Relaxed structures from a DFT study of interstitial O in amorphous In-Ga-Zn oxide (In:Ga:Zn = 1:2:1)

They can include metastable forms and reference structures, such as a clean host or a free molecule. Learned potentials proposed many of the starting structures, and made any amorphous part.

A periodic cell (Ga36In18O100Zn18), relaxed in r2SCAN:
172
Lattice="12.8631 0 0 0 12.8631 0 0 0 12.8631" pbc="T T T"
O 5.264 12.389 0.126
In 4.037 1.207 0.181
Ga 1.956 5.971 0.293
O 3.588 5.09 0.429
O 9.826 5.09 0.352
In 3.161 9.622 0.407
O 12.516 9.764 0.384
O 7.142 9.866 0.415
Zn 0.297 1.98 0.467
O 6.743 5.041 0.532
O 12.015 7.123 0.577
O 2.053 7.798 0.551
O 12.084 3.767 0.671
O 8.311 7.378 0.702
O 2.218 2.232 0.828
Ga 10.086 3.222 0.815
Ga 6.616 3.258 1.225
O 4.817 2.794 1.305
In 6.307 8.234 1.312
Ga 0.436 8.393 1.268
O 0.244 12.394 1.434
O 8.371 2.78 1.57
Ga 3.057 3.694 1.624
O 11.638 1.393 1.67
In 10.237 6.897 1.715
O 1.501 4.974 1.827
Ga 5.055 11.604 1.771
O 9.875 11.873 1.812
O 4.758 9.748 1.917
O 3.489 12.735 1.966
O 2.018 10.211 2.077
Ga 12.667 4.399 2.338
Ga 1.782 11.991 2.342
O 10.806 2.381 2.372
Ga 11.546 12.503 2.525
O 10.306 8.693 2.816
O 6.267 12.236 2.919
O 11.49 5.641 3.092
O 6.087 7.227 3.066
O 0.352 8.268 3.073
O 8.903 6.318 3.242
In 8.26 11.657 3.185
O 6.59 3.725 3.286
Zn 3.043 1.317 3.422
Zn 8.41 2.396 3.46
O 3.213 3.303 3.473
Zn 7.067 5.614 3.48
Ga 11.749 9.291 3.739
O 1.528 0.232 3.763
O 0.098 3.314 3.797
Zn 8.703 8.281 3.802
Zn 2.013 9.206 3.759
O 7.323 9.701 3.771
O 12.012 11.097 3.843
O 11.234 0.563 4.139
O 3.406 7.976 4.148
In 5.237 8.966 4.093
O 8.281 0.668 4.208
Ga 11.446 2.383 4.386
Ga 9.918 5.252 4.407
In 5.058 3.327 4.614
O 9.814 3.37 4.553
Zn 12.677 6.609 4.589
Zn 5.359 12.317 4.639
Zn 1.748 3.97 4.669
O 4.419 1.182 4.865
O 4.266 10.725 4.877
O 9.409 10.952 4.903
O 1.511 5.839 5.101
Zn 0.728 12.184 5.165
O 12.096 8.385 5.333
O 1.594 10.315 5.311
Ga 10.738 12.103 5.347
O 8.131 5.2 5.359
O 4.394 5.33 5.448
Ga 3.113 6.691 5.38
O 11.078 5.783 5.745
O 8.962 8.205 5.813
In 7.799 10.013 5.909
Ga 7.998 0.557 6.048
O 6.213 8.34 6.001
O 6.74 11.924 5.983
O 11.874 2.273 6.225
O 2.122 2.671 6.157
O 7.274 2.311 6.26
Zn 8.653 3.623 6.418
Ga 3.086 10.891 6.378
Ga 3.434 1.375 6.489
In 7.58 6.75 6.562
Zn 10.699 7.922 6.622
Zn 0.28 9.7 6.559
O 12.203 12.155 6.559
O 2.337 12.664 6.597
O 9.77 0.327 6.651
O 4.751 3.04 6.724
O 3.4 7.636 7.047
Ga 0.597 2.709 7.126
Ga 4.673 4.849 7.226
Ga 11.437 0.904 7.449
Ga 11.214 5.021 7.441
O 4.502 10.694 7.643
Ga 6.096 1.981 7.72
O 6.331 5.439 7.678
In 5.152 8.751 7.718
O 11.711 9.345 7.727
O 0.018 4.311 7.761
O 4.608 0.713 7.86
O 9.763 3.996 7.939
O 1.69 10.454 7.909
Ga 6.082 11.784 7.93
O 7.269 0.433 7.984
O 7.223 10.165 7.956
O 0.402 1.234 8.218
O 11.021 6.707 8.245
Ga 1.153 12.354 8.184
O 8.302 7.033 8.476
O 3.579 5.276 8.632
Ga 2.798 6.962 8.675
O 1.052 6.611 8.891
Zn 12.503 7.835 8.931
Zn 8.928 0.359 8.982
O 10.677 1.339 9.124
O 9.683 11.446 9.078
O 5.729 2.909 9.241
Ga 11.352 10.469 9.167
Ga 8.5 10.053 9.306
O 5.573 7.705 9.438
O 12.599 11.835 9.404
In 6.844 6.027 9.633
Ga 9.724 7.178 9.608
O 2.421 12.498 9.6
Ga 4.18 0.2 9.679
O 2.134 3.155 9.734
In 0.78 4.688 9.71
O 9.987 9.028 9.719
O 5.66 12.011 9.822
Zn 3.966 3.663 9.887
In 9.902 3.214 9.967
O 3.059 8.328 9.958
In 1.873 10.138 9.979
O 8.2 1.854 10.166
O 12.702 9.31 10.239
O 11.696 4.138 10.412
Zn 11.72 0.477 10.493
Zn 1.81 1.455 10.534
Ga 6.797 3.176 10.698
O 8.145 4.528 10.739
O 7.411 9.736 10.7
O 5.423 4.767 10.883
Ga 4.711 8.337 10.901
O 3.851 1.472 10.992
O 10.934 6.876 10.975
O 8.16 7.09 11.087
O 0.387 0.906 11.679
O 1.01 5.526 11.683
O 4.567 9.912 11.742
In 6.343 11.212 11.706
In 11.457 8.693 11.826
O 11.11 11.984 11.801
O 2.014 10.8 11.924
Ga 8.34 1.332 12.004
O 9.935 2.269 12.111
In 11.801 5.345 12.114
Ga 8.2 8.758 12.133
O 8.225 12.39 12.201
O 6.755 2.298 12.342
Ga 8.259 5.747 12.43
O 5.214 7.353 12.443
In 0.199 11.636 12.381
Ga 5.169 5.512 12.535
O 9.76 9.642 12.504
Ga 9.71 11.459 12.851

A periodic cell (Ga36In18O100Zn18), relaxed in HSE06:
172
Lattice="12.8631 0 0 0 12.8631 0 0 0 12.8631" pbc="T T T"
O 5.27 12.381 0.127
In 4.05 1.201 0.186
O 9.818 5.097 0.35
Ga 1.949 5.966 0.293
O 3.58 5.084 0.417
In 3.142 9.617 0.401
O 12.522 9.75 0.372
O 7.119 9.845 0.4
Zn 0.29 1.986 0.457
O 6.733 5.046 0.517
O 11.984 7.126 0.584
O 2.042 7.792 0.555
O 12.072 3.777 0.671
O 8.306 7.377 0.7
O 2.226 2.224 0.816
Ga 10.07 3.23 0.816
Ga 6.616 3.267 1.21
O 4.823 2.793 1.291
In 6.284 8.227 1.291
Ga 0.419 8.376 1.261
O 0.236 12.377 1.447
O 8.363 2.814 1.591
Ga 3.053 3.686 1.607
O 11.633 1.396 1.673
In 10.218 6.897 1.723
O 1.496 4.963 1.817
Ga 5.057 11.593 1.766
O 9.861 11.871 1.815
O 4.752 9.744 1.903
O 3.495 12.735 1.956
O 2.037 10.227 2.07
O 10.815 2.366 2.345
Ga 12.657 4.405 2.333
Ga 1.786 11.998 2.337
Ga 11.534 12.504 2.523
O 10.316 8.683 2.824
O 6.27 12.217 2.913
O 11.486 5.646 3.09
O 6.088 7.246 3.051
O 0.359 8.29 3.064
In 8.258 11.675 3.201
O 6.566 3.741 3.303
O 8.904 6.324 3.257
Zn 3.054 1.305 3.417
Zn 8.384 2.414 3.477
O 3.208 3.297 3.456
Zn 7.066 5.627 3.481
Zn 2.029 9.212 3.746
Ga 11.757 9.292 3.737
O 1.537 0.224 3.763
O 0.082 3.32 3.789
Zn 8.715 8.297 3.817
O 7.325 9.71 3.793
O 11.987 11.1 3.851
O 11.214 0.568 4.13
In 5.251 8.969 4.092
O 8.255 0.68 4.215
O 3.423 7.988 4.167
Ga 11.436 2.384 4.378
Ga 9.92 5.258 4.415
O 9.816 3.379 4.544
In 5.028 3.339 4.604
Zn 12.672 6.604 4.596
Zn 5.375 12.321 4.638
Zn 1.741 3.962 4.657
O 4.418 1.19 4.865
O 4.282 10.724 4.871
O 9.39 10.976 4.911
O 1.515 5.838 5.084
Zn 0.74 12.176 5.169
O 12.104 8.386 5.327
O 1.611 10.314 5.313
Ga 10.74 12.105 5.339
O 8.147 5.219 5.379
O 4.381 5.323 5.441
Ga 3.112 6.688 5.371
O 11.087 5.774 5.75
O 8.964 8.221 5.83
In 7.796 10.02 5.912
O 6.216 8.34 6.011
O 6.746 11.929 5.992
Ga 8.003 0.552 6.057
O 11.881 2.262 6.213
O 2.128 2.677 6.166
O 7.307 2.3 6.308
Zn 8.66 3.636 6.428
Ga 3.103 10.899 6.367
Ga 3.439 1.379 6.488
O 12.198 12.156 6.546
In 7.592 6.766 6.574
Zn 10.711 7.932 6.628
Zn 0.305 9.685 6.563
O 2.351 12.662 6.597
O 9.772 0.323 6.657
O 4.777 3.047 6.707
Ga 0.593 2.704 7.119
O 3.388 7.615 7.05
Ga 4.685 4.851 7.214
Ga 11.448 0.898 7.442
Ga 11.221 5.022 7.448
O 4.522 10.675 7.621
Ga 6.1 1.973 7.731
O 6.315 5.485 7.677
In 5.125 8.727 7.703
O 11.74 9.327 7.732
O 0.011 4.289 7.782
O 4.597 0.735 7.87
O 9.781 3.99 7.948
O 1.706 10.457 7.917
Ga 6.098 11.759 7.941
O 7.258 0.416 8.004
O 7.256 10.174 7.952
O 0.41 1.225 8.198
O 11.015 6.703 8.246
Ga 1.173 12.353 8.189
O 8.309 7.002 8.483
O 3.587 5.269 8.615
Ga 2.785 6.939 8.674
O 1.048 6.582 8.914
Zn 8.947 0.362 8.956
Zn 12.49 7.804 8.969
O 10.695 1.338 9.121
O 9.709 11.447 9.087
O 5.737 2.918 9.242
Ga 11.363 10.457 9.152
Ga 8.515 10.071 9.31
O 5.577 7.733 9.437
O 12.611 11.819 9.39
In 6.836 6.045 9.633
Ga 9.721 7.181 9.611
O 2.424 12.505 9.601
Ga 4.182 0.192 9.676
In 0.762 4.668 9.734
O 9.986 9.026 9.701
O 2.135 3.171 9.797
O 5.643 11.985 9.82
Zn 3.971 3.681 9.877
O 3.048 8.317 9.946
In 9.911 3.209 9.962
In 1.846 10.118 9.976
O 8.216 1.87 10.155
O 12.69 9.303 10.244
O 11.679 4.15 10.428
Zn 11.735 0.446 10.482
Zn 1.834 1.445 10.56
Ga 6.812 3.192 10.689
O 8.144 4.545 10.73
O 7.43 9.762 10.704
O 5.43 4.788 10.872
Ga 4.691 8.336 10.895
O 3.863 1.441 11.007
O 10.945 6.893 10.968
O 8.158 7.1 11.089
O 0.392 0.891 11.683
O 0.984 5.531 11.696
In 6.33 11.202 11.704
In 11.444 8.703 11.83
O 4.552 9.9 11.75
O 11.119 11.981 11.818
O 1.99 10.775 11.909
Ga 8.339 1.332 11.985
O 9.918 2.278 12.118
In 11.784 5.356 12.121
Ga 8.197 8.762 12.132
O 8.223 12.395 12.197
O 6.773 2.315 12.33
Ga 8.254 5.754 12.424
O 5.196 7.348 12.434
In 0.198 11.631 12.399
Ga 5.16 5.512 12.525
O 9.753 9.65 12.499
Ga 9.704 11.466 12.849

A periodic cell (Ga36In18O100Zn18, charge -1, net moment 1 μB), relaxed in r2SCAN:
172
Lattice="12.8631 0 0 0 12.8631 0 0 0 12.8631" pbc="T T T"
In 3.845 1.059 0.167
O 5.381 12.453 0.154
O 2.516 12.092 0.294
O 9.835 5.101 0.38
Ga 1.969 6.059 0.396
In 3.068 9.834 0.368
O 7.213 9.915 0.41
O 3.6 5.138 0.477
O 12.427 9.896 0.49
Zn 0.183 1.913 0.602
O 6.765 5.013 0.643
O 11.967 7.269 0.571
O 2.031 7.881 0.623
O 8.28 7.384 0.692
O 12.052 3.869 0.774
O 2.134 2.216 0.925
Ga 10.211 3.055 0.859
O 4.783 2.74 1.19
Ga 6.626 3.124 1.191
In 6.218 8.334 1.216
Ga 0.445 8.56 1.36
O 8.45 2.671 1.546
O 11.27 1.705 1.593
Ga 3.072 3.67 1.605
O 0.087 12.533 1.55
In 10.245 6.887 1.77
Ga 5.171 11.635 1.772
O 9.843 11.877 1.809
O 1.548 5.006 1.894
O 4.729 9.806 1.882
O 1.888 10.204 2.1
Ga 1.804 12.056 2.197
O 3.676 12.753 2.191
Ga 11.325 0.053 2.38
Ga 12.705 4.483 2.397
Zn 7.025 5.588 2.923
O 6.003 7.207 2.895
O 10.279 8.648 2.936
O 6.368 12.228 2.955
O 11.542 5.732 3.12
O 6.619 3.675 3.225
O 0.316 8.264 3.151
O 8.849 6.236 3.253
In 8.327 11.68 3.275
Zn 3.067 1.337 3.462
Zn 8.387 2.412 3.487
O 3.285 3.313 3.472
O 1.589 0.214 3.702
O 0.144 3.272 3.75
Zn 8.622 8.207 3.81
Zn 2.021 9.189 3.76
O 7.267 9.63 3.765
Ga 11.722 9.127 3.932
O 10.047 3.319 3.977
In 5.206 8.924 4.037
O 11.408 0.519 4.148
O 3.396 7.92 4.134
O 8.312 0.712 4.28
Ga 11.554 2.321 4.431
Ga 9.898 5.117 4.411
O 11.893 10.861 4.422
In 5.111 3.314 4.62
Zn 5.358 12.315 4.618
Zn 1.785 3.904 4.65
Zn 12.668 6.443 4.764
O 4.308 10.694 4.849
O 4.454 1.189 4.887
Zn 0.506 12.195 4.912
O 9.238 10.982 5.034
O 1.566 5.751 5.149
O 1.592 10.35 5.225
Ga 3.155 6.63 5.377
O 8.306 5.058 5.482
O 4.495 5.31 5.48
O 12.132 8.187 5.547
O 11.163 5.486 5.701
O 8.911 8.182 5.816
Ga 10.795 11.58 5.827
In 7.657 9.959 5.9
O 6.149 8.236 5.998
O 6.694 11.938 6.008
Ga 8.064 0.508 6.107
O 2.112 2.678 6.188
O 11.839 2.408 6.287
Ga 3.038 10.928 6.269
O 7.325 2.275 6.392
Ga 3.429 1.358 6.496
In 7.571 6.687 6.491
Zn 0.22 9.683 6.459
O 12.4 12.448 6.619
O 2.356 12.679 6.583
O 4.763 2.974 6.735
O 9.82 0.167 6.77
Zn 10.59 8.183 6.782
Zn 8.257 3.835 6.956
O 3.386 7.569 7.03
O 11.184 10.122 7.15
Ga 0.613 2.774 7.203
Ga 4.756 4.766 7.245
Ga 11.414 1.006 7.458
Ga 11.191 5.012 7.454
O 4.393 10.67 7.605
O 6.51 5.159 7.659
In 5.081 8.745 7.71
Ga 6.08 1.885 7.779
O 1.507 10.414 7.753
O 4.588 0.654 7.889
O 12.845 4.327 7.904
O 7.092 10.122 7.95
Ga 5.99 11.77 7.907
O 7.25 0.358 8.039
Ga 1 12.379 8.02
O 9.739 4.082 8.125
O 11.027 6.783 8.148
O 0.469 1.349 8.353
O 8.286 6.89 8.434
O 3.725 5.263 8.656
Ga 2.851 6.898 8.673
Zn 8.914 0.386 9.03
O 1.144 6.508 9.024
Ga 11.196 10.537 8.997
O 10.671 1.389 9.142
O 5.714 2.873 9.269
Zn 12.46 7.48 9.281
O 9.885 9.01 9.269
Ga 8.376 10.056 9.293
O 9.537 11.479 9.334
O 12.467 11.866 9.308
O 5.574 7.64 9.405
O 2.314 12.349 9.525
In 6.849 5.984 9.641
Ga 9.691 7.194 9.571
Ga 4.069 0.072 9.675
O 2.167 3.169 9.792
O 3.118 8.385 9.817
In 1.762 10.113 9.756
O 5.576 11.914 9.814
Zn 3.987 3.62 9.934
In 0.775 4.625 9.87
O 12.514 9.3 9.916
In 9.931 3.229 10.062
O 8.182 1.885 10.157
Zn 1.718 1.405 10.413
Zn 11.694 0.442 10.495
O 11.68 4.226 10.536
Ga 6.79 3.158 10.717
O 7.324 9.639 10.699
O 8.107 4.543 10.809
O 11.119 7.013 10.823
O 5.438 4.724 10.939
Ga 4.715 8.361 10.862
O 3.758 1.36 10.957
O 8.325 7.084 11.058
O 0.355 0.958 11.683
O 1.626 10.331 11.743
In 6.347 11.221 11.7
O 1 5.581 11.797
In 11.591 8.826 11.818
O 4.559 9.905 11.77
O 11.166 12.035 11.887
Ga 8.37 1.323 11.991
O 9.938 2.3 12.044
Ga 8.22 8.739 12.127
In 11.779 5.453 12.21
O 8.252 12.384 12.155
O 6.792 2.268 12.341
O 9.778 9.673 12.291
Ga 8.285 5.732 12.449
O 5.301 7.324 12.351
In 0.286 11.763 12.478
Ga 5.195 5.492 12.584
Ga 9.725 11.456 12.826

A periodic cell (Ga36In18O100Zn18, charge -1, net moment 1 μB), relaxed in HSE06:
172
Lattice="12.8631 0 0 0 12.8631 0 0 0 12.8631" pbc="T T T"
In 3.897 1.08 0.168
O 5.406 12.453 0.151
O 2.585 12.125 0.342
O 9.827 5.109 0.374
Ga 1.963 6.051 0.386
In 3.051 9.832 0.356
O 7.181 9.898 0.399
O 3.592 5.132 0.464
O 12.436 9.865 0.457
Zn 0.198 1.912 0.58
O 6.756 5.02 0.631
O 11.94 7.258 0.575
O 2.019 7.873 0.609
O 8.274 7.382 0.69
Ga 10.205 3.056 0.848
O 12.035 3.88 0.785
O 2.155 2.217 0.906
O 4.799 2.753 1.191
Ga 6.638 3.141 1.186
In 6.181 8.328 1.19
Ga 0.429 8.533 1.341
O 11.276 1.698 1.544
O 0.092 12.505 1.54
O 8.452 2.699 1.561
Ga 3.068 3.672 1.596
In 10.231 6.876 1.778
Ga 5.186 11.626 1.761
O 9.835 11.89 1.815
O 1.542 5.003 1.881
O 4.724 9.807 1.869
O 1.9 10.209 2.083
Ga 1.807 12.049 2.202
O 3.695 12.751 2.174
Ga 11.33 0.066 2.349
Ga 12.7 4.493 2.397
Zn 7.021 5.606 2.918
O 5.995 7.225 2.875
O 10.286 8.632 2.94
O 6.384 12.207 2.946
O 11.539 5.736 3.128
O 0.319 8.286 3.134
O 6.604 3.691 3.239
O 8.849 6.234 3.264
In 8.339 11.703 3.297
Zn 3.073 1.325 3.454
Zn 8.385 2.429 3.499
O 3.277 3.31 3.459
O 1.604 0.193 3.704
Zn 2.027 9.197 3.749
O 0.141 3.287 3.75
Zn 8.629 8.217 3.819
O 7.264 9.631 3.789
Ga 11.726 9.119 3.929
O 10.05 3.324 3.997
In 5.214 8.932 4.029
O 11.451 0.536 4.109
O 3.41 7.936 4.154
O 8.31 0.724 4.291
Ga 11.561 2.329 4.432
Ga 9.899 5.121 4.425
O 11.873 10.841 4.462
In 5.084 3.328 4.604
Zn 5.378 12.323 4.611
Zn 1.787 3.903 4.653
Zn 12.668 6.433 4.782
O 4.322 10.701 4.834
O 4.454 1.199 4.881
Zn 0.449 12.22 4.883
O 1.575 5.755 5.139
O 9.222 10.992 5.053
O 1.603 10.35 5.225
Ga 3.158 6.634 5.376
O 8.319 5.084 5.508
O 4.484 5.305 5.477
O 12.14 8.186 5.54
O 11.164 5.484 5.717
O 8.907 8.19 5.826
In 7.646 9.959 5.902
Ga 10.781 11.535 5.878
O 6.149 8.232 6.008
O 6.701 11.946 6.013
Ga 8.073 0.503 6.118
O 2.123 2.684 6.204
Ga 3.048 10.945 6.242
O 11.849 2.389 6.282
O 7.37 2.262 6.448
Zn 0.226 9.7 6.448
Ga 3.439 1.359 6.491
In 7.577 6.704 6.507
O 12.392 12.427 6.624
O 2.37 12.682 6.587
O 4.797 2.98 6.713
O 9.826 0.156 6.778
Zn 10.6 8.162 6.77
Zn 8.265 3.852 6.968
O 3.378 7.555 7.039
Ga 0.612 2.765 7.202
Ga 4.768 4.765 7.236
O 11.182 10.096 7.173
Ga 11.426 0.994 7.46
Ga 11.198 5.013 7.469
O 4.406 10.659 7.574
O 6.504 5.191 7.667
In 5.061 8.735 7.696
Ga 6.091 1.877 7.79
O 1.503 10.414 7.77
O 4.587 0.67 7.89
O 12.842 4.307 7.917
O 7.11 10.122 7.945
Ga 5.997 11.752 7.91
Ga 1.012 12.37 8.015
O 7.239 0.337 8.06
O 9.753 4.085 8.141
O 11.026 6.784 8.159
O 0.455 1.334 8.334
O 8.286 6.893 8.443
O 3.721 5.255 8.638
Ga 2.835 6.884 8.675
Zn 8.922 0.384 9.016
O 1.137 6.479 9.041
Ga 11.201 10.522 9.013
O 10.677 1.384 9.142
O 5.716 2.878 9.268
Zn 12.459 7.461 9.308
O 9.885 9.013 9.312
Ga 8.383 10.064 9.294
O 9.55 11.475 9.325
O 12.479 11.843 9.312
O 5.558 7.66 9.4
O 2.316 12.365 9.512
In 6.84 6.01 9.642
Ga 9.684 7.199 9.576
Ga 4.07 0.066 9.663
O 2.162 3.167 9.844
O 3.085 8.37 9.825
In 1.726 10.114 9.77
O 5.554 11.886 9.808
Zn 3.985 3.635 9.915
In 0.763 4.602 9.885
O 12.504 9.284 9.942
O 8.184 1.899 10.144
In 9.937 3.222 10.058
Zn 1.748 1.383 10.442
Zn 11.707 0.421 10.485
O 11.676 4.216 10.551
Ga 6.797 3.18 10.707
O 7.338 9.661 10.702
O 8.099 4.564 10.798
O 11.102 7.002 10.833
O 5.44 4.741 10.927
Ga 4.68 8.352 10.857
O 3.774 1.332 10.966
O 8.309 7.095 11.06
O 0.363 0.927 11.687
O 1.658 10.407 11.737
In 6.33 11.208 11.692
O 0.977 5.576 11.802
In 11.549 8.811 11.821
O 4.552 9.886 11.779
O 11.151 12.034 11.894
Ga 8.355 1.325 11.966
O 9.91 2.314 12.039
Ga 8.21 8.744 12.132
O 8.243 12.391 12.149
In 11.766 5.447 12.215
O 6.801 2.292 12.333
O 5.274 7.316 12.343
O 9.764 9.677 12.321
Ga 8.281 5.742 12.443
In 0.256 11.737 12.477
Ga 5.186 5.487 12.574
Ga 9.708 11.466 12.828

A periodic cell (Ga36In18O100Zn18, charge -2), relaxed in r2SCAN:
172
Lattice="12.8631 0 0 0 12.8631 0 0 0 12.8631" pbc="T T T"
In 3.764 0.971 0.213
O 2.389 12.097 0.236
O 5.348 12.413 0.158
In 2.989 9.916 0.306
O 9.836 5.109 0.381
Ga 1.959 6.068 0.44
O 7.227 9.901 0.403
O 3.595 5.144 0.503
Zn 0.163 1.844 0.645
O 6.76 5.008 0.648
O 11.979 7.285 0.577
O 12.361 9.931 0.607
O 8.281 7.381 0.694
O 2.04 7.88 0.7
O 12.04 3.867 0.765
O 2.11 2.212 0.931
Ga 10.211 3.061 0.869
O 4.77 2.726 1.163
Ga 6.607 3.109 1.191
In 6.179 8.348 1.197
Ga 0.447 8.583 1.39
O 0.07 12.605 1.524
O 8.441 2.689 1.55
Ga 3.075 3.645 1.604
O 11.238 1.734 1.682
In 10.252 6.901 1.768
Ga 5.142 11.632 1.802
O 9.85 11.872 1.787
O 1.539 4.983 1.917
O 4.707 9.801 1.874
O 1.88 10.249 2.104
Ga 1.853 12.13 2.124
O 3.74 12.783 2.285
Ga 11.328 0.036 2.394
Ga 12.69 4.457 2.395
Zn 7.027 5.591 2.893
O 5.998 7.206 2.873
O 6.392 12.194 2.95
O 10.282 8.644 2.956
O 11.534 5.722 3.114
O 6.608 3.68 3.228
O 0.328 8.254 3.181
O 8.85 6.235 3.252
In 8.343 11.693 3.258
Zn 3.095 1.315 3.514
Zn 8.378 2.423 3.486
O 3.292 3.303 3.479
O 1.546 0.267 3.656
Zn 2.05 9.208 3.727
O 0.118 3.25 3.759
Zn 8.625 8.196 3.825
O 7.274 9.617 3.782
Ga 11.731 9.137 3.938
O 10.025 3.318 4.012
In 5.218 8.919 4.035
O 3.404 7.922 4.13
O 11.274 0.492 4.18
O 8.273 0.728 4.283
O 11.944 10.888 4.346
Ga 11.525 2.299 4.442
Ga 9.904 5.123 4.416
In 5.112 3.313 4.634
Zn 1.773 3.891 4.628
Zn 5.373 12.32 4.604
Zn 12.665 6.464 4.756
O 4.485 1.193 4.934
O 4.333 10.688 4.867
Zn 0.63 12.133 4.909
O 9.263 11.006 5.003
O 1.56 5.742 5.138
O 1.62 10.326 5.235
Ga 3.148 6.623 5.357
O 8.316 5.075 5.497
O 4.488 5.302 5.478
O 12.111 8.199 5.561
O 11.186 5.466 5.695
Ga 10.837 11.707 5.693
O 8.907 8.198 5.834
In 7.678 9.983 5.896
O 6.147 8.232 6.008
O 6.702 11.949 6.015
Ga 8.065 0.527 6.113
O 2.122 2.681 6.184
O 11.842 2.407 6.294
Ga 3.062 10.914 6.282
O 7.32 2.29 6.412
Ga 3.438 1.364 6.519
In 7.573 6.698 6.507
Zn 0.207 9.7 6.459
O 12.445 12.49 6.561
O 2.377 12.67 6.577
O 9.829 0.197 6.771
O 4.758 2.978 6.763
Zn 10.572 8.255 6.832
Zn 8.27 3.844 6.961
O 3.381 7.555 7.012
O 11.19 10.199 7.074
Ga 0.617 2.784 7.192
Ga 4.746 4.774 7.246
Ga 11.445 0.997 7.478
Ga 11.201 5.012 7.453
O 4.396 10.667 7.624
O 6.494 5.162 7.66
In 5.074 8.736 7.716
O 1.51 10.415 7.748
Ga 6.077 1.889 7.797
O 4.58 0.654 7.92
O 12.862 4.332 7.916
O 7.08 10.128 7.941
Ga 5.99 11.774 7.915
Ga 1.01 12.383 8.015
O 7.25 0.364 8.051
O 9.762 4.055 8.122
O 11.039 6.773 8.142
O 0.504 1.361 8.348
O 8.326 6.783 8.442
O 3.72 5.262 8.662
Ga 2.844 6.891 8.654
Ga 11.175 10.567 8.921
Zn 8.93 0.389 9.019
O 1.146 6.525 9.061
O 9.834 8.987 9.073
O 10.683 1.394 9.151
O 12.423 11.919 9.228
O 5.716 2.866 9.293
Zn 12.453 7.497 9.263
Ga 8.362 10.054 9.281
O 9.526 11.472 9.347
O 5.619 7.645 9.407
O 2.306 12.301 9.55
In 6.855 5.964 9.65
Ga 9.706 7.203 9.572
Ga 4.058 0.051 9.704
O 3.168 8.393 9.749
In 1.756 10.087 9.748
O 2.174 3.188 9.835
O 12.437 9.337 9.812
O 5.582 11.911 9.826
In 0.773 4.634 9.892
Zn 3.994 3.625 9.954
In 9.942 3.228 10.071
O 8.197 1.882 10.164
Zn 11.701 0.432 10.504
Zn 1.724 1.428 10.467
O 11.663 4.275 10.534
Ga 6.797 3.143 10.736
O 7.333 9.633 10.701
O 8.107 4.532 10.829
O 11.137 7.081 10.831
Ga 4.724 8.358 10.85
O 3.738 1.332 10.985
O 5.439 4.718 10.954
O 8.339 7.081 11.056
O 0.328 0.977 11.677
O 4.531 9.905 11.75
O 1.416 10.019 11.711
In 6.351 11.21 11.714
O 1.004 5.59 11.822
In 11.704 8.903 11.812
O 11.215 11.977 11.861
Ga 8.387 1.307 11.996
O 9.956 2.284 12.058
Ga 8.245 8.729 12.13
In 11.779 5.488 12.219
O 9.809 9.658 12.229
O 8.277 12.368 12.156
O 6.808 2.245 12.35
O 5.305 7.317 12.335
Ga 8.284 5.735 12.457
In 0.351 11.734 12.472
Ga 5.183 5.488 12.597
Ga 9.765 11.431 12.805
